Relaxed crystal structures

MgRh3Al2 (P4/mmm), relaxed in r2SCAN:
{"group": "P4/mmm", "cell": {"a": 2.998, "c": 9.117}, "sites": [["Mg", "1a", 0, 0, 0], ["Rh", "1d", 0.5, 0.5, 0.5], ["Rh", "2h", 0.5, 0.5, 0.1805], ["Al", "2g", 0, 0, 0.3334]]}

MgNb2N3 (P63/mcm), relaxed in PBEsol:
{"group": "P6_3/mcm", "cell": {"a": 5.209, "c": 10.367}, "sites": [["Mg", "4d", "1/3", "2/3", 0], ["Nb", "2b", 0, 0, 0], ["Nb", "6g", 0.6648, 0, 0.25], ["N", "12k", 0.3302, 0, 0.1212]]}

MgV2N3 (P63/mcm), relaxed in r2SCAN:
{"group": "P6_3/mcm", "cell": {"a": 4.947, "c": 9.892}, "sites": [["Mg", "4d", "1/3", "2/3", 0], ["V", "2b", 0, 0, 0], ["V", "6g", 0.6642, 0, 0.25], ["N", "12k", 0.3236, 0, 0.126]]}

Mg2VN3 (C2/m), relaxed in r2SCAN:
{"group": "C2/m", "cell": {"a": 5.141, "b": 8.909, "c": 5.222, "beta": 109.48}, "sites": [["V", "4g", 0, 0.1702, 0], ["Mg", "2b", 0, 0.5, 0], ["Mg", "2c", 0, 0, 0.5], ["Mg", "4h", 0, 0.6629, 0.5], ["N", "4i", 0.2247, 0, 0.2318], ["N", "8j", 0.2513, 0.3226, 0.2261]]}

MgNb2N3 (P6322), relaxed in r2SCAN:
{"group": "P6_322", "cell": {"a": 5.229, "c": 10.442}, "sites": [["Mg", "2b", 0, 0, 0.25], ["Mg", "2d", "1/3", "2/3", 0.75], ["Nb", "2c", "1/3", "2/3", 0.25], ["Nb", "6g", 0.6679, 0, 0], ["N", "12i", 0.3339, 0.9967, 0.1296]]}

MgTi2N3 (P-3m1), relaxed in r2SCAN:
{"group": "P-3m1", "cell": {"a": 3.002, "c": 14.855}, "sites": [["Ti", "1a", 0, 0, 0], ["Mg", "2d", "1/3", "2/3", 0.1669], ["Ti", "2d", "1/3", "2/3", 0.6656], ["Ti", "1b", 0, 0, 0.5], ["N", "2d", "1/3", "2/3", 0.9226], ["N", "2c", 0, 0, 0.2585], ["N", "2d", "1/3", "2/3", 0.4177]]}

MgTi2N3 (Fddd), relaxed in r2SCAN:
{"group": "Fddd", "origin": 2, "cell": {"a": 6.019, "b": 8.502, "c": 17.981}, "sites": [["Mg", "16g", 0.125, 0.125, 0.7081], ["Ti", "16g", 0.125, 0.125, 0.0407], ["Ti", "16g", 0.125, 0.125, 0.8742], ["N", "16e", 0.8848, 0.125, 0.125], ["N", "32h", 0.6206, 0.3791, 0.0434]]}

MgTi2N3 (P-3m1), relaxed in r2SCAN:
{"group": "P-3m1", "cell": {"a": 2.999, "c": 44.635}, "sites": [["Ti", "1a", 0, 0, 0], ["Ti", "1b", 0, 0, 0.5], ["Ti", "2d", "1/3", "2/3", 0.8886], ["Ti", "2c", 0, 0, 0.1671], ["Ti", "2d", "1/3", "2/3", 0.7218], ["Ti", "2c", 0, 0, 0.3338], ["Ti", "2d", "1/3", "2/3", 0.555], ["Mg", "2d", "1/3", "2/3", 0.0557], ["Mg", "2d", "1/3", "2/3", 0.2226], ["Mg", "2d", "1/3", "2/3", 0.3893], ["N", "2d", "1/3", "2/3", 0.9743], ["N", "2c", 0, 0, 0.086], ["N", "2d", "1/3", "2/3", 0.1392], ["N", "2d", "1/3", "2/3", 0.8075], ["N", "2c", 0, 0, 0.2527], ["N", "2d", "1/3", "2/3", 0.306], ["N", "2d", "1/3", "2/3", 0.6406], ["N", "2c", 0, 0, 0.4196], ["N", "2d", "1/3", "2/3", 0.4725]]}

MgNb2N3 (P63/mmc), relaxed in r2SCAN:
{"group": "P6_3/mmc", "cell": {"a": 2.997, "c": 16.177}, "sites": [["Mg", "2a", 0, 0, 0], ["Nb", "4f", "1/3", "2/3", 0.6619], ["N", "4f", "1/3", "2/3", 0.0825], ["N", "2c", "1/3", "2/3", 0.25]]}

MgNb2N3 (P-31m), relaxed in r2SCAN:
{"group": "P-31m", "cell": {"a": 5.248, "c": 10.46}, "sites": [["Mg", "1a", 0, 0, 0], ["Mg", "2c", "1/3", "2/3", 0], ["Mg", "1b", 0, 0, 0.5], ["Nb", "2d", "1/3", "2/3", 0.5], ["Nb", "6k", 0.6665, 0, 0.2508], ["N", "6k", 0.3339, 0, 0.1274], ["N", "6k", 0.329, 0, 0.3815]]}
